Relaxed surfaces of Mg3SSe2 (P63/mmc)

Miller indices refer to the conventional cell with roughly a = 11.4 Å, c = 6.3 Å. A slab's termination, or an adsorbate's site, needn't be the most stable one. Unless it was free, the lattice is the bulk crystal's, which may come from another functional.

A (10-10) slab (36 Mg, 12 S and 24 Se atoms), relaxed in r2SCAN:
72
Lattice="6.3251 0 0 0 11.3502 0 0 0 32.8998" pbc="T T F"
Se 4.744 1.933 7.167
Se 4.744 5.675 7.184
Se 4.744 9.417 7.167
Mg 3.332 0 8.283
Mg 6.156 0 8.283
Mg 3.316 3.838 8.408
Mg 6.171 3.838 8.408
Mg 3.316 7.513 8.408
Mg 6.171 7.513 8.408
Se 1.581 1.936 9.235
Se 1.581 9.414 9.235
S 1.581 5.675 9.315
Se 4.744 0 10.535
S 4.744 3.832 10.572
S 4.744 7.518 10.572
Mg 0.005 1.977 11.518
Mg 3.157 1.977 11.518
Mg 0.005 9.374 11.518
Mg 3.157 9.374 11.518
Mg 0.005 5.675 11.556
Mg 3.158 5.675 11.556
Se 1.581 0 12.579
S 1.581 3.823 12.581
S 1.581 7.527 12.581
Se 4.744 1.922 13.712
S 4.744 5.675 13.701
Se 4.744 9.428 13.712
Mg 3.167 3.824 14.742
Mg 6.32 3.824 14.742
Mg 3.167 7.526 14.742
Mg 6.32 7.526 14.742
Mg 0.016 0 14.803
Mg 3.146 0 14.803
Se 1.581 1.901 15.894
Se 1.581 5.675 15.859
Se 1.581 9.449 15.894
Se 4.744 0 17.041
Se 4.744 3.774 17.006
Se 4.744 7.576 17.006
Mg 3.179 5.675 18.097
Mg 6.309 5.675 18.097
Mg 0.005 1.851 18.158
Mg 3.158 1.851 18.158
Mg 0.005 9.499 18.158
Mg 3.158 9.499 18.158
S 1.581 0 19.199
Se 1.581 3.753 19.188
Se 1.581 7.597 19.188
S 4.744 1.852 20.319
Se 4.744 5.675 20.321
S 4.744 9.498 20.319
Mg 3.167 0 21.344
Mg 6.32 0 21.344
Mg 3.168 3.699 21.382
Mg 6.32 3.699 21.382
Mg 3.168 7.652 21.382
Mg 6.32 7.652 21.382
S 1.581 1.843 22.328
S 1.581 9.507 22.328
Se 1.581 5.675 22.365
S 4.744 0 23.585
Se 4.744 3.739 23.665
Se 4.744 7.611 23.665
Mg 0.154 1.838 24.491
Mg 3.009 1.838 24.491
Mg 0.154 9.513 24.491
Mg 3.009 9.513 24.491
Mg 0.169 5.675 24.617
Mg 2.993 5.675 24.617
Se 1.581 0 25.716
Se 1.581 3.742 25.733
Se 1.581 7.608 25.733

A (11-20) slab (36 Mg, 12 S and 24 Se atoms), relaxed in r2SCAN:
72
Lattice="6.3251 0 0 0 19.6591 0 0 0 23.9518" pbc="T T F"
Se 4.744 1.968 6.907
Se 1.581 4.798 6.945
Se 4.744 14.861 6.945
Se 1.581 17.691 6.907
S 4.744 8.562 7.283
S 1.581 11.097 7.283
Mg 0 0 7.572
Mg 3.163 0 7.572
Mg 0.007 6.724 7.714
Mg 3.155 6.724 7.714
Mg 3.17 12.936 7.714
Mg 6.318 12.936 7.714
Mg 0.012 3.333 8.706
Mg 3.151 3.333 8.706
Mg 3.174 16.326 8.706
Mg 6.313 16.326 8.706
Mg 0 9.83 8.968
Mg 3.163 9.83 8.968
Se 1.581 1.24 9.169
Se 4.744 5.398 9.242
Se 1.581 14.262 9.242
Se 4.744 18.419 9.169
S 1.581 7.82 9.291
S 4.744 11.839 9.291
Se 4.744 2.116 10.91
Se 1.581 4.424 10.91
Se 4.744 15.235 10.91
Se 1.581 17.543 10.91
S 4.744 8.7 11.003
S 1.581 10.959 11.003
Mg 3.168 6.607 11.231
Mg 6.32 6.607 11.231
Mg 0.005 13.052 11.231
Mg 3.157 13.052 11.231
Mg 0 0 11.261
Mg 3.163 0 11.261
Mg 0.005 3.223 12.721
Mg 3.157 3.223 12.721
Mg 0 9.83 12.691
Mg 3.163 9.83 12.691
Mg 3.168 16.436 12.721
Mg 6.32 16.436 12.721
S 1.581 1.13 12.949
S 4.744 18.529 12.949
Se 4.744 5.406 13.042
Se 1.581 7.713 13.042
Se 4.744 11.946 13.042
Se 1.581 14.254 13.042
S 4.744 2.01 14.66
Se 1.581 4.432 14.71
Se 4.744 15.227 14.71
S 1.581 17.65 14.66
Se 4.744 8.59 14.783
Se 1.581 11.069 14.783
Mg 0 0 14.983
Mg 3.163 0 14.983
Mg 3.174 6.496 15.246
Mg 6.313 6.496 15.246
Mg 0.012 13.163 15.246
Mg 3.151 13.163 15.246
Mg 3.17 3.106 16.237
Mg 6.318 3.106 16.237
Mg 0.007 16.553 16.237
Mg 3.155 16.553 16.237
Mg 0 9.83 16.38
Mg 3.163 9.83 16.38
S 1.581 1.267 16.669
S 4.744 18.392 16.669
Se 4.744 5.031 17.007
Se 1.581 7.861 17.045
Se 4.744 11.798 17.045
Se 1.581 14.628 17.007

A (30-32) slab (90 Mg, 30 S and 60 Se atoms), relaxed in r2SCAN:
180
Lattice="11.3502 0 0 0 27.3229 0 0 0 24.2291" pbc="T T F"
Se 3.734 6.99 7.118
Se 7.616 6.99 7.118
Se 0 16.067 7.088
Se 3.8 25.065 7.126
Se 7.55 25.065 7.126
Se 0 25.241 7.089
S 3.829 16.159 7.334
S 7.521 16.159 7.334
S 0 6.937 7.401
Mg 5.675 26.805 7.541
Mg 5.675 8.713 7.574
Mg 1.947 17.757 7.602
Mg 9.403 17.757 7.602
Mg 1.964 26.867 7.586
Mg 9.386 26.867 7.586
Se 3.744 1.74 7.684
Se 7.606 1.74 7.684
Mg 1.803 8.62 7.689
Mg 9.547 8.62 7.689
Se 0 19.956 7.698
Mg 0 22.602 7.721
Mg 3.702 4.395 7.806
Mg 7.648 4.395 7.806
Se 0 10.787 7.788
Se 3.769 10.908 7.76
Se 7.582 10.908 7.76
Mg 0 13.454 7.781
Mg 3.775 13.591 7.789
Mg 7.575 13.591 7.789
Mg 5.675 17.809 7.759
S 0 1.926 7.918
Mg 3.869 22.459 7.872
Mg 7.481 22.459 7.872
Mg 0 4.418 7.954
S 3.844 19.955 7.958
S 7.506 19.955 7.958
Se 5.675 4.699 9.426
S 1.902 4.736 9.504
S 9.448 4.736 9.504
Se 1.88 13.797 9.491
Se 5.675 13.848 9.5
Se 9.47 13.797 9.491
Se 1.897 22.886 9.461
S 5.675 22.854 9.528
Se 9.453 22.886 9.461
Mg 5.675 1.988 9.678
Mg 1.845 2.057 9.675
Mg 9.506 2.057 9.675
Mg 5.675 11.124 9.688
Mg 1.942 20.214 9.732
Mg 9.409 20.214 9.732
Mg 3.703 6.707 9.781
Mg 7.648 6.707 9.781
Mg 1.879 11.054 9.784
Mg 9.471 11.054 9.784
Mg 0 15.763 9.777
Mg 5.675 20.209 9.839
Mg 3.82 24.797 9.819
Mg 7.531 24.797 9.819
Mg 0 24.907 9.77
Mg 0 6.69 9.901
Mg 3.833 15.837 9.852
Mg 7.517 15.837 9.852
Se 5.675 8.507 10.226
Se 1.912 26.712 10.218
Se 5.675 26.673 10.204
Se 9.438 26.712 10.218
S 1.865 8.5 10.273
S 9.485 8.5 10.273
Se 1.897 17.626 10.254
Se 9.453 17.626 10.254
S 5.675 17.652 10.312
Se 3.776 2.329 11.698
Se 7.574 2.329 11.698
Se 0 2.386 11.739
S 0 11.41 11.763
Se 3.767 11.443 11.758
Se 7.584 11.443 11.758
Se 0 20.57 11.751
S 3.815 20.593 11.78
S 7.536 20.593 11.78
Mg 5.675 4.211 12.066
Mg 1.856 4.293 12.051
Mg 9.494 4.293 12.051
Mg 0 8.785 12.115
Mg 3.706 8.785 12.115
Mg 7.644 8.785 12.115
Mg 0 17.896 12.145
Mg 3.822 17.98 12.106
Mg 7.528 17.98 12.106
Mg 1.972 22.447 12.115
Mg 5.675 22.447 12.115
Mg 9.378 22.447 12.115
Mg 3.822 26.914 12.123
Mg 7.528 26.914 12.123
Mg 0 26.998 12.084
Mg 1.856 13.278 12.178
Mg 9.494 13.278 12.178
Mg 5.675 13.36 12.163
S 3.815 24.301 12.449
S 7.536 24.301 12.449
Se 3.767 6.128 12.471
Se 7.584 6.128 12.471
S 0 6.161 12.466
Se 0 15.185 12.49
Se 3.776 15.241 12.531
Se 7.574 15.241 12.531
Se 0 24.324 12.479
S 5.675 27.241 13.917
S 1.865 9.07 13.956
Se 5.675 9.064 14.004
S 9.485 9.07 13.956
Se 1.912 18.182 14.012
Se 5.675 18.22 14.025
Se 9.438 18.182 14.012
Se 1.897 27.267 13.976
Se 9.453 27.267 13.976
Mg 0 10.881 14.329
Mg 3.833 1.734 14.377
Mg 7.517 1.734 14.377
Mg 1.879 6.517 14.445
Mg 9.471 6.517 14.445
Mg 3.703 10.863 14.448
Mg 7.648 10.863 14.448
Mg 3.82 20.096 14.41
Mg 7.531 20.096 14.41
Mg 5.675 24.684 14.39
Mg 0 1.807 14.452
Mg 5.675 6.446 14.541
Mg 0 19.987 14.459
Mg 1.942 24.68 14.497
Mg 9.409 24.68 14.497
Mg 1.845 15.514 14.554
Mg 9.506 15.514 14.554
Mg 5.675 15.582 14.552
Se 5.675 3.723 14.729
Se 1.88 3.773 14.738
Se 9.47 3.773 14.738
S 1.902 12.834 14.725
S 9.448 12.834 14.725
S 5.675 22.04 14.701
Se 5.675 12.872 14.804
Se 1.897 22.007 14.768
Se 9.453 22.007 14.768
Mg 0 13.153 16.276
S 0 15.644 16.311
S 3.844 24.938 16.271
S 7.506 24.938 16.271
Mg 3.775 3.98 16.44
Mg 7.575 3.98 16.44
Mg 0 4.117 16.448
Se 0 6.784 16.441
Mg 3.702 13.175 16.423
Mg 7.648 13.175 16.423
Mg 3.869 22.434 16.357
Mg 7.481 22.434 16.357
Se 3.769 6.663 16.469
Se 7.582 6.663 16.469
Mg 1.803 8.951 16.54
Mg 9.547 8.951 16.54
Se 3.744 15.83 16.545
Se 7.606 15.83 16.545
Mg 0 22.291 16.508
Se 0 24.938 16.531
Mg 5.675 27.084 16.47
Mg 1.964 18.026 16.643
Mg 9.386 18.026 16.643
Mg 1.947 27.136 16.627
Mg 9.403 27.136 16.627
Mg 5.675 8.858 16.655
Mg 5.675 18.089 16.688
S 0 10.633 16.828
S 3.829 1.412 16.895
S 7.521 1.412 16.895
Se 0 1.504 17.141
Se 3.734 10.581 17.111
Se 7.616 10.581 17.111
Se 0 19.652 17.141
Se 3.8 19.828 17.103
Se 7.55 19.828 17.103

A (20-21) slab (54 Mg, 18 S and 36 Se atoms), relaxed in r2SCAN with the first 39 atoms held:
108
Lattice="11.3502 0 0 5.6751 16.0202 0 0 0 25.9627" pbc="T T F"
Mg 3.827 0.928 11.041
Mg 7.523 0.928 11.041
Mg 11.35 0.956 10.968
Se 5.675 10.575 11.51
S 9.501 10.583 11.501
S 13.199 10.583 11.501
Mg 7.653 12.486 11.628
Mg 11.35 12.486 11.628
Mg 15.047 12.486 11.628
Se 5.675 14.397 11.746
S 9.501 14.39 11.756
S 13.199 14.39 11.756
Mg 9.502 8.025 12.216
Mg 13.199 8.025 12.216
Mg 5.675 7.997 12.289
Se 1.922 1.541 12.828
Se 9.428 1.541 12.828
S 5.675 1.522 12.853
Mg 11.35 3.489 12.936
Mg 3.827 3.425 12.981
Mg 7.523 3.425 12.981
Se 9.447 5.394 13.025
Se 13.253 5.394 13.025
Se 5.675 5.368 13.058
Mg 7.653 14.984 13.569
Mg 11.35 14.984 13.569
Mg 15.047 14.984 13.569
Se 3.772 8.553 14.113
Se 7.578 8.553 14.113
Se 11.35 8.579 14.08
Mg 5.675 10.458 14.202
Mg 9.502 10.522 14.156
Mg 13.199 10.522 14.156
Se 7.597 12.405 14.31
S 11.35 12.425 14.284
Se 15.103 12.405 14.31
Mg 11.35 5.95 14.848
Mg 3.827 5.922 14.922
Mg 7.523 5.922 14.922
Se 5.624 5.295 7.55
Se 5.702 9.071 7.573
S 13.22 5.402 7.781
S 9.487 5.545 7.781
Mg 7.5 7.106 7.824
Mg 3.685 7.193 7.815
S 13.168 9.039 7.837
Mg 9.606 11.559 7.841
Mg 11.443 7.177 7.951
S 9.531 9.243 8.008
Mg 5.673 2.976 8.647
Mg 1.911 3.076 8.638
Mg 9.434 3.144 8.617
Se 7.583 12.68 8.794
Se 15.1 12.682 8.901
Se 1.902 0.46 9.02
Se 9.432 0.511 9.013
S 11.333 12.719 8.988
Se 5.682 0.404 9.062
Mg 3.742 10.037 9.089
Mg 5.596 14.452 9.067
Mg 13.232 14.377 9.166
Mg 9.488 14.46 9.247
Mg 7.402 9.871 9.438
Mg 11.545 9.809 9.627
Mg 5.63 5.569 10.21
Se 3.796 3.541 10.335
Se 7.548 3.573 10.319
Se 11.346 3.584 10.296
Mg 9.5 5.627 10.277
Mg 13.241 5.613 10.271
Se 7.562 7.408 10.515
Se 3.783 7.458 10.503
S 11.357 7.389 10.568
Se 5.666 15.597 15.345
S 9.491 15.623 15.303
S 13.213 15.602 15.304
Mg 5.7 1.398 15.426
Mg 1.944 1.389 15.521
Mg 9.38 1.412 15.529
S 3.788 3.362 15.581
S 7.561 3.384 15.561
Se 11.353 3.383 15.598
Mg 9.505 13.241 16.043
Mg 13.345 13.204 16.185
Mg 5.491 13.157 16.304
Mg 7.424 8.29 16.709
Mg 11.436 8.361 16.704
S 5.663 6.369 16.788
Mg 3.812 8.34 16.759
Se 9.425 6.5 16.937
Se 13.286 6.433 16.96
Se 13.281 10.224 17.044
Mg 5.68 3.848 17.084
Se 5.642 10.171 17.14
Mg 1.958 3.852 17.198
Mg 9.392 3.936 17.167
Se 9.487 10.196 17.303
Mg 9.532 15.916 17.859
Mg 13.279 15.867 17.884
S 5.709 1.502 17.964
Se 7.581 13.799 18.04
Se 11.326 13.824 18.023
Mg 16.885 15.838 17.987
Se 15.07 13.846 18.132
Mg 7.485 11.387 18.207
Mg 11.489 11.403 18.211
Se 1.901 1.495 18.25
Se 9.398 1.65 18.275

A (11-21) slab (54 Mg, 18 S and 36 Se atoms), relaxed in r2SCAN with the first 46 atoms held:
108
Lattice="12.9936 0 0 -1.8784 12.8571 0 0 0 27.992" pbc="T T F"
Se 7.05 1.465 11.384
Se 2.11 5.754 11.37
S 10.082 10.03 11.424
Mg -0.35 4.605 11.729
Mg 7.697 8.904 11.744
Mg 4.63 0.345 11.76
Se 10.223 3.485 12.105
S 5.313 7.777 12.064
Se 0.291 12.054 12.119
Mg 4.543 5.255 12.384
Mg 9.501 0.855 12.481
Mg -0.528 9.524 12.481
Se 3.726 2.66 12.8
Se 11.745 6.96 12.8
S 6.852 11.19 12.8
Mg 9.312 5.876 13.12
Mg 4.468 10.064 13.12
Mg 1.276 1.476 13.217
S 11.885 0.35 13.536
Se 6.928 4.7 13.482
Se 1.97 8.969 13.496
Mg 6.147 2.1 13.841
Mg 1.212 6.412 13.872
Mg 9.237 10.684 13.856
Se 0.431 3.811 14.231
S 8.467 8.162 14.176
Se 3.51 12.4 14.217
Mg 6.083 7.036 14.496
Mg 11.04 2.636 14.593
Mg 1.012 11.305 14.593
Se 8.607 1.552 14.912
Se 3.632 5.852 14.912
S -1.372 10.179 14.912
Mg 10.851 7.657 15.232
Mg 6.008 11.844 15.232
Mg 2.815 3.256 15.329
S 2.046 0.734 15.648
Se 10.129 5.027 15.608
Se 5.189 9.315 15.594
Mg 7.709 3.907 15.984
Mg 2.729 8.166 15.953
Mg 10.776 12.465 15.968
Se 5.249 2.758 16.343
Se 0.308 7.046 16.329
S 8.392 11.339 16.288
Mg 7.622 8.817 16.608
Se 1.456 10.728 6.525
Mg -0.668 9.851 7.727
Se 10.205 8.385 7.774
Mg 0.662 12.656 7.915
Se -1.743 12.099 8.298
Se 8.655 3.566 8.437
Mg 9.596 5.948 8.506
Mg 2.71 9.875 8.471
S 3.514 7.619 8.637
Se 4.048 1.464 9.005
Mg 9.193 10.491 9.034
Mg 6.273 2.659 9.127
Mg 1.235 6.684 9.131
Se 12.026 5.325 9.17
S 6.941 9.563 9.405
Mg 5.797 7.297 9.646
Mg 10.919 2.736 9.66
Se 10.237 0.204 9.99
Se 0.436 8.962 9.977
S 5.462 4.791 10.058
Mg 10.962 7.823 10.287
Mg 2.914 3.292 10.385
Mg 6.157 11.675 10.416
Se 3.671 10.95 10.65
Se 0.502 2.312 10.691
S 8.639 6.67 10.759
Mg 7.848 4.257 10.937
Mg 10.884 12.55 10.897
Mg 2.975 8.312 11.045
Mg 4.474 0.257 16.631
Mg -0.505 4.39 16.684
S 11.82 1.838 17.056
Se 6.883 6.174 17.132
Mg -0.665 9.503 17.199
Se 1.832 10.478 17.189
Mg 9.406 0.837 17.4
Mg 4.304 5.043 17.395
S 1.926 3.894 17.684
Se 10.054 8.279 17.789
Se 5.084 12.554 17.87
Mg 1.268 1.329 17.995
Mg 9.5 5.688 18.036
Mg 4.352 9.757 18.277
S -1.441 11.596 18.44
Mg 1.084 6.082 18.545
Mg 9.114 10.615 18.546
Se 8.613 3.121 18.642
Se 3.329 7.31 18.564
Mg 6.078 2.315 18.776
S 3.695 0.995 19.028
Se 6.81 9.155 19.245
Mg 11.259 2.729 19.349
Se 11.773 5.206 19.261
Mg 5.707 6.73 19.369
Mg 2.111 11.582 19.52
Mg 2.829 3.097 19.855
S 4.962 4.321 19.857
Mg 5.942 11.461 20.095
Se 8.269 12.685 20.081
Mg 10.731 12.775 20.322
S 0.522 2.053 20.422
Se 3.757 10.477 20.901
